Relaxed crystal structures

VNi3P3 (P63/mcm), relaxed in r2SCAN+rVV10:
{"group": "P6_3/mcm", "cell": {"a": 6.633, "c": 4.921}, "sites": [["V", "2b", 0, 0, 0], ["Ni", "6g", 0.3572, 0, 0.25], ["P", "6g", 0.6821, 0, 0.25]]}

VNi3P3 (Pnma), relaxed in r2SCAN+rVV10:
{"group": "Pnma", "cell": {"a": 11.054, "b": 3.251, "c": 9.367}, "sites": [["V", "4c", 0.0202, 0.25, 0.1444], ["Ni", "4c", 0.266, 0.25, 0.5817], ["Ni", "4c", 0.0739, 0.25, 0.4345], ["Ni", "4c", 0.2783, 0.25, 0.3067], ["P", "4c", 0.3735, 0.25, 0.7799], ["P", "4c", 0.13, 0.25, 0.9325], ["P", "4c", 0.3789, 0.25, 0.106]]}

VNi3P3 (Cmcm), relaxed in r2SCAN+rVV10:
{"group": "Cmcm", "cell": {"a": 3.239, "b": 10.937, "c": 9.63}, "sites": [["V", "4a", 0, 0, 0], ["Ni", "4c", 0, 0.8887, 0.25], ["Ni", "8f", 0, 0.6876, 0.1211], ["P", "4c", 0, 0.0906, 0.25], ["P", "8f", 0, 0.3515, 0.0996]]}

VNi3P3 (P21/m), relaxed in r2SCAN+rVV10:
{"group": "P2_1/m", "cell": {"a": 7.953, "b": 3.267, "c": 6.574, "beta": 100.81}, "sites": [["V", "2e", 0.6331, 0.25, 0.666], ["Ni", "2e", 0.1221, 0.75, 0.9718], ["Ni", "2e", 0.4071, 0.75, 0.856], ["Ni", "2e", 0.1288, 0.75, 0.5869], ["P", "2e", -0.0132, 0.25, 0.7436], ["P", "2e", 0.3138, 0.25, 0.0648], ["P", "2e", 0.3299, 0.25, 0.5926]]}

NbNi3P3 (Pmmn), no spin, relaxed in r2SCAN+rVV10:
{"group": "Pmmn", "origin": 2, "cell": {"a": 3.343, "b": 6.608, "c": 8.285}, "sites": [["Nb", "2a", 0.25, 0.25, 0.0513], ["Ni", "2a", 0.25, 0.25, 0.6715], ["Ni", "4e", 0.25, 0.0564, 0.378], ["P", "2b", 0.25, 0.75, 0.505], ["P", "4e", 0.25, 0.5151, 0.8239]]}

VNi3P3 (P21/m), relaxed in r2SCAN+rVV10:
{"group": "P2_1/m", "cell": {"a": 7.737, "b": 3.267, "c": 6.532, "beta": 102.29}, "sites": [["V", "2e", 0.2693, 0.75, 0.3172], ["Ni", "2e", 0.1114, 0.25, 0.9687], ["Ni", "2e", 0.1204, 0.25, 0.5847], ["Ni", "2e", 0.3178, 0.75, 0.832], ["P", "2e", 0, 0.25, 0.2522], ["P", "2e", 0.3917, 0.25, 0.1055], ["P", "2e", 0.4079, 0.25, 0.5897]]}

VNi3P3 (Pnma), relaxed in r2SCAN+rVV10:
{"group": "Pnma", "cell": {"a": 10.96, "b": 3.22, "c": 9.697}, "sites": [["Ni", "4c", 0.0113, 0.25, 0.1207], ["V", "4c", 0.285, 0.25, 0.5653], ["Ni", "4c", 0.0724, 0.25, 0.4212], ["Ni", "4c", 0.2875, 0.25, 0.2896], ["P", "4c", 0.3792, 0.25, 0.7694], ["P", "4c", 0.1265, 0.25, 0.917], ["P", "4c", 0.3728, 0.25, 0.0842]]}

VNi3P3 (C2/m), relaxed in r2SCAN+rVV10:
{"group": "C2/m", "cell": {"a": 11.263, "b": 3.223, "c": 11.069, "beta": 120.97}, "sites": [["V", "4i", 0.6171, 0, 0.4547], ["Ni", "4i", 0.811, 0, 0.2958], ["Ni", "4i", 0.5482, 0, 0.1769], ["Ni", "4i", 0.6806, 0, 0.0392], ["P", "2a", 0, 0, 0], ["P", "2c", 0, 0, 0.5], ["P", "4i", 0.1749, 0, 0.328], ["P", "4i", 0.3473, 0, 0.1739]]}

VNi3P3 (P21/m), relaxed in r2SCAN+rVV10:
{"group": "P2_1/m", "cell": {"a": 6.601, "b": 6.529, "c": 16.203, "beta": 95.99}, "sites": [["V", "2a", 0, 0, 0], ["V", "2e", 0.5843, 0.75, 0.3296], ["V", "2e", 0.0897, 0.75, 0.3521], ["V", "2e", 0.5782, 0.25, 0.3084], ["Ni", "4f", 0.3383, -0.0014, 0.0995], ["Ni", "4f", 0.713, -0.0014, 0.0997], ["Ni", "2e", 0.2423, 0.25, 0.2233], ["Ni", "2e", 0.8723, 0.25, 0.2241], ["Ni", "2e", 0.2408, 0.75, 0.2191], ["Ni", "2e", 0.8716, 0.75, 0.2188], ["Ni", "4f", 0.1101, 0.064, 0.437], ["Ni", "4f", 0.6092, 0.0638, 0.4416], ["P", "2e", 0.2601, 0.25, 0.0013], ["P", "2e", 0.741, 0.25, 0.0014], ["P", "2e", 0.5413, 0.25, 0.1599], ["P", "2e", 0.5435, 0.75, 0.1688], ["P", "4f", 0.0403, 0.0029, 0.1566], ["P", "4f", 0.3253, 0.0095, 0.3302], ["P", "4f", 0.8427, 0.0083, 0.3308], ["P", "2e", 0.3733, 0.25, 0.5057], ["P", "2e", 0.8779, 0.25, 0.499]]}

VNi3P3 (C2/c), relaxed in r2SCAN+rVV10:
{"group": "C2/c", "cell": {"a": 9.266, "b": 9.265, "c": 15.824, "beta": 98.45}, "sites": [["V", "8f", 0.8573, 0.5614, 0.1833], ["V", "8f", 0.1094, 0.8135, 0.1831], ["Ni", "8f", 0.1116, 0.3104, 0.2043], ["Ni", "8f", 0.3656, 0.5643, 0.2046], ["Ni", "8f", 0.1766, 0.2175, 0.0631], ["Ni", "8f", 0.423, 0.464, 0.0632], ["Ni", "8f", 0.9833, 0.4108, 0.0631], ["Ni", "8f", 0.23, 0.6572, 0.0632], ["P", "8f", 0.9364, 0.1879, 0.9941], ["P", "8f", 0.1855, 0.437, 0.9939], ["P", "8f", 0.0956, 0.0684, 0.1564], ["P", "8f", 0.3483, 0.3179, 0.1654], ["P", "8f", 0.8577, 0.3063, 0.1565], ["P", "8f", 0.1093, 0.5569, 0.1654]]}

VNi3P3 (Pnma), relaxed in r2SCAN+rVV10:
{"group": "Pnma", "cell": {"a": 16.121, "b": 3.406, "c": 6.185}, "sites": [["V", "4c", -0.0003, 0.25, 0.7284], ["Ni", "4c", 0.3227, 0.25, 0.821], ["Ni", "4c", 0.675, 0.25, 0.7782], ["Ni", "4c", 0.1074, 0.25, 0.081], ["P", "4c", 0.2442, 0.25, 0.1125], ["P", "4c", 0.5902, 0.25, 0.0654], ["P", "4c", 0.9122, 0.25, 0.1246]]}

VNi3P3 (Pmn21), relaxed in r2SCAN+rVV10:
{"group": "Pmn2_1", "cell": {"a": 3.383, "b": 8.205, "c": 6.142}, "sites": [["V", "2a", 0, -0.0011, 0.728], ["Ni", "2a", 0, 0.2261, 0.0624], ["Ni", "2a", 0, 0.3434, 0.6904], ["Ni", "2a", 0, 0.6369, 0.8153], ["P", "2a", 0, 0.1671, 0.4109], ["P", "2a", 0, 0.8212, 0.3574], ["P", "2a", 0, 0.4889, 0.1092]]}

VNi3P3 (Pbca), relaxed in r2SCAN+rVV10:
{"group": "Pbca", "cell": {"a": 16.461, "b": 6.91, "c": 6.016}, "sites": [["V", "8c", 0.0012, 0.1258, 0.7459], ["Ni", "8c", 0.1104, 0.1218, 0.082], ["Ni", "8c", 0.1757, 0.0721, 0.7085], ["Ni", "8c", 0.1793, 0.6398, 0.7996], ["P", "8c", 0.2423, 0.15, 0.0908], ["P", "8c", 0.0868, 0.0975, 0.4313], ["P", "8c", 0.0875, 0.6384, 0.4011]]}

VNi3P3 (Cmc21), relaxed in r2SCAN+rVV10:
{"group": "Cmc2_1", "cell": {"a": 10.343, "b": 5.978, "c": 16.548}, "sites": [["V", "4a", 0, 0.0079, 0], ["V", "8b", 0.329, -0.003, 0.0007], ["Ni", "8b", 0.335, 0.3306, 0.1152], ["Ni", "4a", 0, 0.0681, 0.1837], ["Ni", "8b", 0.3663, 0.9631, 0.1839], ["Ni", "4a", 0, 0.3328, 0.3987], ["Ni", "4a", 0, 0.9588, 0.3278], ["Ni", "8b", 0.3137, 0.0205, 0.328], ["P", "4a", 0, 0.6238, 0.0896], ["P", "8b", 0.3507, 0.6832, 0.0892], ["P", "8b", 0.3333, 0.3326, 0.2496], ["P", "4a", 0, 0.3327, 0.2705], ["P", "4a", 0, 0.6851, 0.4158], ["P", "8b", 0.324, 0.6563, 0.4156]]}

VNi3P3 (Cm), relaxed in r2SCAN+rVV10:
{"group": "Cm", "cell": {"a": 5.941, "b": 10.352, "c": 16.488, "beta": 90.6}, "sites": [["V", "2a", 0, 0, 0], ["V", "4b", 0.0284, 0.3227, -0.0003], ["V", "2a", 0.0119, 0, 0.6581], ["V", "4b", 0.0091, 0.3351, 0.659], ["Ni", "4b", 0.356, 0.3328, 0.1142], ["Ni", "2a", 0.0987, 0, 0.1811], ["Ni", "4b", -0.0077, 0.3711, 0.1834], ["Ni", "2a", 0.0139, 0, 0.329], ["Ni", "4b", 0.0151, 0.3106, 0.3289], ["Ni", "2a", 0.9305, 0, 0.4762], ["Ni", "4b", 0.0334, 0.3712, 0.474], ["Ni", "4b", 0.6701, 0.3318, 0.5439], ["Ni", "4b", 0.3471, 0.333, 0.7709], ["Ni", "2a", 0.0782, 0, 0.8404], ["Ni", "4b", -0.0157, 0.3652, 0.8406], ["P", "2a", 0.648, 0, 0.0854], ["P", "4b", 0.7098, 0.3535, 0.0865], ["P", "4b", 0.3504, 0.3355, 0.2471], ["P", "2a", 0.3598, 0, 0.2765], ["P", "4b", 0.677, 0.3358, 0.4105], ["P", "2a", 0.6676, 0, 0.3807], ["P", "2a", 0.3737, 0, 0.5711], ["P", "4b", 0.3181, 0.3529, 0.5693], ["P", "2a", 0.6428, 0, 0.7476], ["P", "4b", 0.6988, 0.3523, 0.748], ["P", "4b", 0.3506, 0.3335, 0.9066], ["P", "2a", 0.3517, 0, 0.9305]]}

VNi3P3 (C2/m), relaxed in r2SCAN+rVV10:
{"group": "C2/m", "cell": {"a": 5.984, "b": 10.364, "c": 16.512, "beta": 90.05}, "sites": [["V", "2a", 0, 0, 0], ["V", "4g", 0, 0.3344, 0], ["V", "2c", 0, 0, 0.5], ["V", "4h", 0, 0.3273, 0.5], ["Ni", "8j", 0.3352, 0.3327, 0.1137], ["Ni", "4i", 0.0704, 0, 0.1804], ["Ni", "8j", 0.9682, 0.3684, 0.1812], ["Ni", "4i", 0.3365, 0, 0.3969], ["Ni", "4i", 0.9619, 0, 0.3249], ["Ni", "8j", 0.0184, 0.3119, 0.3255], ["P", "4i", 0.6344, 0, 0.0872], ["P", "8j", 0.686, 0.3512, 0.0877], ["P", "8j", 0.3327, 0.3339, 0.248], ["P", "4i", 0.3341, 0, 0.2684], ["P", "4i", 0.6887, 0, 0.4136], ["P", "8j", 0.6583, 0.3237, 0.414]]}

VNi3P3 (Pbam), relaxed in r2SCAN+rVV10:
{"group": "Pbam", "cell": {"a": 9.606, "b": 10.928, "c": 3.29}, "sites": [["V", "4g", 0.0642, 0.244, 0], ["Ni", "4g", 0.1924, 0.8705, 0], ["Ni", "4h", 0.0732, 0.5934, 0.5], ["Ni", "4h", 0.183, 0.0554, 0.5], ["P", "4g", 0.1967, 0.6678, 0], ["P", "4h", 0.0354, 0.8936, 0.5], ["P", "4h", 0.1482, 0.4002, 0.5]]}

VCo3P3 (Pbam), no spin, relaxed in r2SCAN+rVV10:
{"group": "Pbam", "cell": {"a": 9.601, "b": 10.851, "c": 3.196}, "sites": [["V", "4g", 0.0647, 0.2482, 0], ["Co", "4g", 0.1919, 0.8662, 0], ["Co", "4h", 0.069, 0.5951, 0.5], ["Co", "4h", 0.1803, 0.0585, 0.5], ["P", "4g", 0.2021, 0.6648, 0], ["P", "4h", 0.0377, 0.893, 0.5], ["P", "4h", 0.1534, 0.4041, 0.5]]}

VCo3P3 (Cmc21), no spin, relaxed in r2SCAN+rVV10:
{"group": "Cmc2_1", "cell": {"a": 10.419, "b": 6.031, "c": 15.861}, "sites": [["V", "4a", 0, 0.0076, 0], ["V", "8b", 0.3209, 0.0005, -0.0017], ["Co", "8b", 0.336, 0.3327, 0.114], ["Co", "4a", 0, 0.0841, 0.1738], ["Co", "8b", 0.3736, 0.9594, 0.1718], ["Co", "4a", 0, 0.3357, 0.3971], ["Co", "4a", 0, 0.9629, 0.3269], ["Co", "8b", 0.3162, 0.0242, 0.3242], ["P", "4a", 0, 0.6433, 0.085], ["P", "8b", 0.3422, 0.677, 0.089], ["P", "8b", 0.3333, 0.3375, 0.2496], ["P", "4a", 0, 0.3395, 0.2664], ["P", "4a", 0, 0.6813, 0.411], ["P", "8b", 0.3276, 0.6585, 0.4069]]}

VNi3P3 (Pbam), relaxed in PBEsol:
{"group": "Pbam", "cell": {"a": 9.639, "b": 10.786, "c": 3.259}, "sites": [["V", "4g", 0.0665, 0.2451, 0], ["Ni", "4g", 0.1905, 0.872, 0], ["Ni", "4h", 0.0726, 0.5957, 0.5], ["Ni", "4h", 0.1824, 0.0573, 0.5], ["P", "4g", 0.1987, 0.6685, 0], ["P", "4h", 0.0348, 0.8907, 0.5], ["P", "4h", 0.1488, 0.3997, 0.5]]}
